Relaxed structures from a DFT study of PhEt adsorbed on Ru(10-11)

They can include metastable forms and reference structures, such as a clean host or a free molecule. Learned potentials proposed many of the starting structures, and made any amorphous part.

A slab (C8H10Ru56), relaxed in rev-vdW-DF2 with the first 28 atoms held:
74
Lattice="9.7555 0 0 -4.8777 9.4871 0 0 0 25" pbc="T T F"
Ru 3.493 0 6
Ru 8.371 1.355 6
Ru 3.493 2.711 6
Ru -1.385 4.066 6
Ru 3.493 5.421 6
Ru -1.385 6.777 6
Ru 3.493 8.132 6
Ru 0.866 0 6.343
Ru 5.743 1.355 6.343
Ru 0.866 2.711 6.343
Ru 5.744 4.066 6.343
Ru 0.866 5.421 6.343
Ru 5.744 6.777 6.343
Ru 0.866 8.132 6.343
Ru 7.241 0 8.058
Ru 2.363 1.355 8.058
Ru 7.241 2.711 8.058
Ru 2.363 4.066 8.058
Ru -2.515 5.421 8.058
Ru 2.363 6.777 8.058
Ru -2.515 8.132 8.058
Ru 4.614 0 8.401
Ru -0.264 1.355 8.401
Ru 4.614 2.711 8.401
Ru -0.264 4.066 8.401
Ru 4.614 5.421 8.401
Ru -0.264 6.777 8.401
Ru 4.614 8.132 8.401
Ru 1.216 0.003 10.148
Ru 6.097 1.365 10.147
Ru 6.102 4.08 10.139
Ru 6.103 6.776 10.137
Ru 1.23 2.717 10.156
Ru 1.228 5.427 10.175
Ru 1.224 8.136 10.152
Ru 3.47 1.365 10.492
Ru -1.396 2.726 10.487
Ru 3.473 4.064 10.481
Ru -1.391 5.425 10.477
Ru 3.469 6.787 10.482
Ru -1.399 8.128 10.488
Ru 3.465 9.483 10.492
Ru 5 0.037 12.135
Ru 0.124 1.329 12.131
Ru 5.028 2.725 12.138
Ru 5.025 8.128 12.145
Ru 0.139 4.032 12.181
Ru 4.984 5.426 12.152
Ru 0.136 6.823 12.186
Ru 2.334 0.006 12.422
Ru 7.218 1.359 12.418
Ru 2.4 2.658 12.431
Ru 7.195 4.064 12.45
Ru -2.564 6.794 12.444
Ru 2.389 8.197 12.424
Ru 2.394 5.432 12.562
C -0.873 4.695 14.084
C -0.862 6.167 14.097
C 0.369 3.976 14.317
C 0.392 6.856 14.334
H -1.796 4.199 14.483
H -1.777 6.671 14.496
C 1.631 4.68 14.604
C 1.629 6.105 14.585
H 0.283 2.961 14.72
H 0.341 7.871 14.739
H 2.857 2.923 14.833
H 4.487 4.892 14.838
H 2.435 6.639 15.094
C 2.645 3.867 15.39
C 3.96 4.545 15.745
H 2.14 3.533 16.318
H 4.622 3.838 16.264
H 3.807 5.412 16.405

A slab (C8H10Ru56), relaxed in rev-vdW-DF2 with the first 28 atoms held:
74
Lattice="9.7555 0 0 -4.8777 9.4871 0 0 0 25" pbc="T T F"
Ru 3.493 0 6
Ru 8.371 1.355 6
Ru 3.493 2.711 6
Ru -1.385 4.066 6
Ru 3.493 5.421 6
Ru -1.385 6.777 6
Ru 3.493 8.132 6
Ru 0.866 0 6.343
Ru 5.743 1.355 6.343
Ru 0.866 2.711 6.343
Ru 5.744 4.066 6.343
Ru 0.866 5.421 6.343
Ru 5.744 6.777 6.343
Ru 0.866 8.132 6.343
Ru 7.241 0 8.058
Ru 2.363 1.355 8.058
Ru 7.241 2.711 8.058
Ru 2.363 4.066 8.058
Ru -2.515 5.421 8.058
Ru 2.363 6.777 8.058
Ru -2.515 8.132 8.058
Ru 4.614 0 8.401
Ru -0.264 1.355 8.401
Ru 4.614 2.711 8.401
Ru -0.264 4.066 8.401
Ru 4.614 5.421 8.401
Ru -0.264 6.777 8.401
Ru 4.614 8.132 8.401
Ru 1.226 0 10.137
Ru 1.217 2.714 10.147
Ru 6.096 4.077 10.148
Ru 6.102 6.791 10.138
Ru 6.106 1.36 10.157
Ru 1.225 5.428 10.152
Ru 1.229 8.139 10.176
Ru 8.349 0.011 10.479
Ru 3.481 1.352 10.488
Ru 8.342 2.71 10.491
Ru 3.469 4.079 10.492
Ru -1.398 5.437 10.488
Ru 3.473 6.773 10.481
Ru -1.391 8.137 10.478
Ru 0.152 1.352 12.139
Ru 4.998 2.749 12.136
Ru 0.126 4.04 12.131
Ru 5.022 5.439 12.145
Ru 5.013 0.046 12.181
Ru 0.136 6.741 12.187
Ru 4.983 8.137 12.152
Ru 2.316 0.015 12.447
Ru 7.271 1.421 12.427
Ru 2.336 2.719 12.422
Ru 7.215 4.072 12.418
Ru 2.393 5.368 12.425
Ru -2.566 6.774 12.449
Ru 2.396 8.134 12.563
C -0.861 7.396 14.098
C -0.87 8.869 14.091
C 5.251 0.097 14.319
C 0.39 6.699 14.335
H -1.779 6.893 14.494
H -1.791 9.364 14.493
C 1.63 7.448 14.575
C 1.637 8.875 14.578
H 5.171 1.113 14.72
H 0.335 5.685 14.741
H 7.722 1.15 14.904
H 2.437 6.925 15.097
H 3.661 9.117 15.268
C 7.57 0.145 15.359
C 7.181 0.314 16.833
H 6.229 0.855 16.937
H 2.189 8.82 17.318
H 7.953 0.877 17.377

A slab (C8H10Ru56), relaxed in rev-vdW-DF2 with the first 28 atoms held:
74
Lattice="9.7555 0 0 -4.8777 9.4871 0 0 0 25" pbc="T T F"
Ru 3.493 0 6
Ru 8.371 1.355 6
Ru 3.493 2.711 6
Ru -1.385 4.066 6
Ru 3.493 5.421 6
Ru -1.385 6.777 6
Ru 3.493 8.132 6
Ru 0.866 0 6.343
Ru 5.743 1.355 6.343
Ru 0.866 2.711 6.343
Ru 5.744 4.066 6.343
Ru 0.866 5.421 6.343
Ru 5.744 6.777 6.343
Ru 0.866 8.132 6.343
Ru 7.241 0 8.058
Ru 2.363 1.355 8.058
Ru 7.241 2.711 8.058
Ru 2.363 4.066 8.058
Ru -2.515 5.421 8.058
Ru 2.363 6.777 8.058
Ru -2.515 8.132 8.058
Ru 4.614 0 8.401
Ru -0.264 1.355 8.401
Ru 4.614 2.711 8.401
Ru -0.264 4.066 8.401
Ru 4.614 5.421 8.401
Ru -0.264 6.777 8.401
Ru 4.614 8.132 8.401
Ru 1.213 0.003 10.142
Ru 6.093 1.366 10.143
Ru 6.102 4.076 10.128
Ru 6.097 6.776 10.124
Ru 1.226 2.719 10.155
Ru 1.232 5.428 10.186
Ru 1.222 8.136 10.157
Ru 3.471 1.366 10.491
Ru 8.35 2.728 10.479
Ru 3.481 4.067 10.48
Ru -1.406 5.428 10.488
Ru 3.472 6.784 10.482
Ru -1.405 8.126 10.484
Ru 3.466 9.485 10.488
Ru 5.002 0.041 12.133
Ru 0.127 1.324 12.126
Ru 5.03 2.74 12.143
Ru 5 5.423 12.13
Ru 5.025 8.119 12.141
Ru 0.162 4.024 12.16
Ru 0.145 6.825 12.165
Ru 2.337 0.009 12.414
Ru 7.216 1.356 12.411
Ru 2.381 2.643 12.434
Ru 2.379 8.21 12.43
Ru 7.215 4.055 12.509
Ru 2.402 5.432 12.512
Ru -2.558 6.796 12.486
C -0.936 4.128 14.242
C -1.009 6.62 14.228
C 0.531 4.178 14.27
C -1.729 5.349 14.329
C 0.455 6.659 14.285
C 1.269 5.442 14.415
H -1.369 3.217 14.671
H 1.013 3.293 14.712
H -1.501 7.503 14.66
H 0.882 7.566 14.735
H -2.597 5.331 14.996
H 3.064 4.618 15.302
H 2.991 6.385 15.321
C 2.384 5.473 15.457
C 1.814 5.433 16.885
H 1.232 4.513 17.051
H 1.149 6.291 17.067
H 2.623 5.464 17.629

A slab (C8H10Ru56), relaxed in rev-vdW-DF2 with the first 28 atoms held:
74
Lattice="9.7555 0 0 -4.8777 9.4871 0 0 0 25" pbc="T T F"
Ru 3.493 0 6
Ru 8.371 1.355 6
Ru 3.493 2.711 6
Ru -1.385 4.066 6
Ru 3.493 5.421 6
Ru -1.385 6.777 6
Ru 3.493 8.132 6
Ru 0.866 0 6.343
Ru 5.743 1.355 6.343
Ru 0.866 2.711 6.343
Ru 5.744 4.066 6.343
Ru 0.866 5.421 6.343
Ru 5.744 6.777 6.343
Ru 0.866 8.132 6.343
Ru 7.241 0 8.058
Ru 2.363 1.355 8.058
Ru 7.241 2.711 8.058
Ru 2.363 4.066 8.058
Ru -2.515 5.421 8.058
Ru 2.363 6.777 8.058
Ru -2.515 8.132 8.058
Ru 4.614 0 8.401
Ru -0.264 1.355 8.401
Ru 4.614 2.711 8.401
Ru -0.264 4.066 8.401
Ru 4.614 5.421 8.401
Ru -0.264 6.777 8.401
Ru 4.614 8.132 8.401
Ru 1.214 0.01 10.147
Ru 6.091 1.363 10.146
Ru 1.223 2.728 10.148
Ru 1.238 5.429 10.144
Ru 1.22 8.129 10.147
Ru 6.113 4.072 10.153
Ru 6.103 6.776 10.167
Ru 8.348 0.008 10.479
Ru 3.473 1.364 10.484
Ru 8.352 2.714 10.482
Ru 3.511 4.087 10.503
Ru -1.411 5.434 10.472
Ru 3.507 6.765 10.495
Ru -1.409 8.14 10.487
Ru 0.118 1.377 12.146
Ru 4.985 2.682 12.14
Ru 0.145 4.071 12.128
Ru 0.138 6.782 12.13
Ru 4.998 8.171 12.129
Ru 0.119 9.477 12.142
Ru 5.014 5.428 12.261
Ru 2.335 0.056 12.412
Ru 7.219 1.31 12.41
Ru 2.327 2.719 12.42
Ru 2.323 5.434 12.421
Ru 2.331 8.137 12.412
Ru 7.326 3.978 12.518
Ru -2.467 6.867 12.544
C 5.305 4.468 14.398
C 5.136 5.894 14.441
C -3.41 6.725 14.547
C 6.617 3.86 14.56
C -1.972 4.684 14.595
C -2.108 6.131 14.603
H 4.437 3.85 14.651
H 2.992 5.864 14.723
H 3.715 7.485 14.75
H 6.659 2.839 14.947
H -1.034 4.258 14.957
H -1.276 6.715 15.004
H -3.545 7.729 14.96
C 3.876 6.44 15.081
C 3.928 6.371 16.612
H 4.041 5.331 16.955
H 4.778 6.951 17.003
H 3.007 6.78 17.051

A slab (C8H10Ru56), relaxed in rev-vdW-DF2 with the first 28 atoms held:
74
Lattice="9.7555 0 0 -4.8777 9.4871 0 0 0 25" pbc="T T F"
Ru 3.493 0 6
Ru 8.371 1.355 6
Ru 3.493 2.711 6
Ru -1.385 4.066 6
Ru 3.493 5.421 6
Ru -1.385 6.777 6
Ru 3.493 8.132 6
Ru 0.866 0 6.343
Ru 5.743 1.355 6.343
Ru 0.866 2.711 6.343
Ru 5.744 4.066 6.343
Ru 0.866 5.421 6.343
Ru 5.744 6.777 6.343
Ru 0.866 8.132 6.343
Ru 7.241 0 8.058
Ru 2.363 1.355 8.058
Ru 7.241 2.711 8.058
Ru 2.363 4.066 8.058
Ru -2.515 5.421 8.058
Ru 2.363 6.777 8.058
Ru -2.515 8.132 8.058
Ru 4.614 0 8.401
Ru -0.264 1.355 8.401
Ru 4.614 2.711 8.401
Ru -0.264 4.066 8.401
Ru 4.614 5.421 8.401
Ru -0.264 6.777 8.401
Ru 4.614 8.132 8.401
Ru 6.093 1.353 10.149
Ru 1.217 2.727 10.144
Ru 1.199 5.435 10.095
Ru 1.204 8.132 10.107
Ru 1.225 0.006 10.153
Ru 6.103 4.071 10.152
Ru 6.101 6.785 10.161
Ru 3.464 1.359 10.487
Ru 8.345 2.716 10.478
Ru 3.479 4.098 10.501
Ru -1.399 5.425 10.483
Ru 3.468 6.783 10.518
Ru -1.405 8.134 10.491
Ru 3.486 9.468 10.499
Ru 0.139 1.392 12.129
Ru 5.024 2.691 12.136
Ru 0.168 4.086 12.131
Ru 0.148 6.775 12.118
Ru 0.171 9.475 12.134
Ru 5.005 5.399 12.174
Ru 5.011 8.173 12.184
Ru 2.395 0.061 12.432
Ru 7.226 1.369 12.419
Ru 2.349 2.713 12.416
Ru 7.271 4.014 12.419
Ru -2.452 6.77 12.453
Ru 2.349 5.412 12.557
Ru 2.343 8.154 12.557
C 5.56 6.764 14.187
C 4.82 5.527 14.326
C 4.932 8.072 14.333
C 3.369 5.577 14.482
H -3.118 6.711 14.503
C 3.468 8.094 14.461
C 2.709 6.867 14.557
H -3.012 9.204 14.697
H 5.349 4.669 14.754
H 0.36 0.628 14.93
H 2.906 4.747 15.028
H 3.051 8.976 14.961
H 1.741 6.908 15.057
C -4.053 9.129 15.101
C -3.972 8.826 16.603
H -3.458 7.871 16.789
H 4.776 8.76 17.041
H 1.457 0.131 17.13
